Relaxed structures from a DFT study of the aqueous equilibrium [BF3(H2O)] + F⁻ ⇌ [BF4]⁻ + H2O

They can include metastable forms and fragments. Learned potentials proposed many of the starting structures.

A dissolved species (1 B, 3 F, 2 H and 1 O atoms, singlet), relaxed in B3LYP-D4 in a continuum of water:
7
pbc="F F F"
B 0.224 -0.078 -0.594
F 0.426 -1.447 -0.558
F -0.741 0.286 -1.513
F 1.407 0.621 -0.739
O -0.349 0.375 0.8
H 0.249 0.245 1.562
H -1.216 -0.003 1.041

A dissolved species with 12 outer waters (1 B, 3 F, 26 H and 13 O atoms, singlet), relaxed in B3LYP-D4 in a continuum of water:
43
pbc="F F F"
B -3.176 -0.118 0.524
F -3.326 0.511 1.759
F -2.295 -1.233 0.677
F -4.393 -0.574 0.021
O -2.601 0.855 -0.437
H -2.528 0.549 -1.425
H -1.742 1.36 -0.146
O 0.48 1.315 2.622
H 0.373 1.848 3.424
H 0.082 0.424 2.822
O -2.504 0.121 -2.86
H -2.419 0.886 -3.449
H -1.736 -0.479 -3.084
O 0.13 -1.826 -0.686
H 0.71 -2.098 0.066
H -0.728 -1.613 -0.276
O 1.682 -2.189 1.525
H 2.222 -1.363 1.487
H 2.277 -2.925 1.797
O 2.775 0.343 1.292
H 2.096 0.767 1.859
H 2.422 0.476 0.384
O -0.505 2.108 0.222
H -0.62 3.09 0.173
H -0.191 1.895 1.139
O 1.495 0.481 -3.876
H 1.111 1.272 -4.283
H 1.49 0.662 -2.902
O 1.384 0.614 -1.148
H 0.929 -0.254 -1.025
H 0.744 1.261 -0.774
O -0.474 -1.2 2.916
H 0.286 -1.654 2.476
H -1.193 -1.245 2.261
O 3.226 -4.352 2.29
H 4.004 -4.499 1.728
H 3.587 -4.267 3.186
O -0.424 -1.49 -3.415
H 0.261 -0.835 -3.69
H -0.152 -1.75 -2.509
O -0.825 4.814 0.089
H -0.222 5.24 -0.541
H -1.712 5.072 -0.211

A dissolved species (1 B and 4 F atoms, charge -1, singlet), relaxed in B3LYP-D4 in a continuum of water:
5
pbc="F F F"
B 0 0 0
F 1.086 -0.033 -0.9
F -1.014 -0.869 -0.455
F 0.435 -0.413 1.277
F -0.507 1.315 0.078

A dissolved species with 12 outer waters (1 B, 4 F, 24 H and 12 O atoms, charge -1, singlet), relaxed in B3LYP-D4 in a continuum of water:
41
pbc="F F F"
B 1.992 -0.788 -2.926
F 2.576 -1.659 -3.847
F 1.173 0.146 -3.596
F 1.19 -1.534 -2.017
F 2.99 -0.105 -2.201
O 0.651 3.66 -0.853
H 0.17 3.45 -0.019
H 1.506 3.177 -0.752
O -1.762 0.748 -0.173
H -2.455 0.078 -0.382
H -1.461 1.114 -1.043
O 1.69 1.196 1.869
H 1.275 0.387 1.482
H 2.074 0.934 2.737
O -0.748 1.901 -2.439
H -0.217 2.571 -1.939
H -0.09 1.297 -2.828
O -0.602 -3.087 1.732
H -0.245 -2.25 1.336
H -0.367 -3.042 2.672
O 2.942 2.143 -0.394
H 2.937 1.386 -1.006
H 2.598 1.781 0.458
O -3.277 -3.135 1.234
H -3.74 -2.829 2.029
H -2.314 -3.121 1.475
O -0.615 2.723 1.488
H -1.154 2.048 1.026
H 0.195 2.231 1.756
O -3.434 -1.338 -0.785
H -4.358 -1.235 -1.06
H -3.44 -1.997 -0.04
O -1.595 -2.005 -2.796
H -0.714 -1.778 -2.458
H -2.22 -1.77 -2.076
O 0.329 -0.801 0.575
H 0.752 -1.041 -0.27
H -0.449 -0.24 0.309
O 2.796 0.578 4.343
H 3.3 -0.252 4.351
H 2.121 0.457 5.029
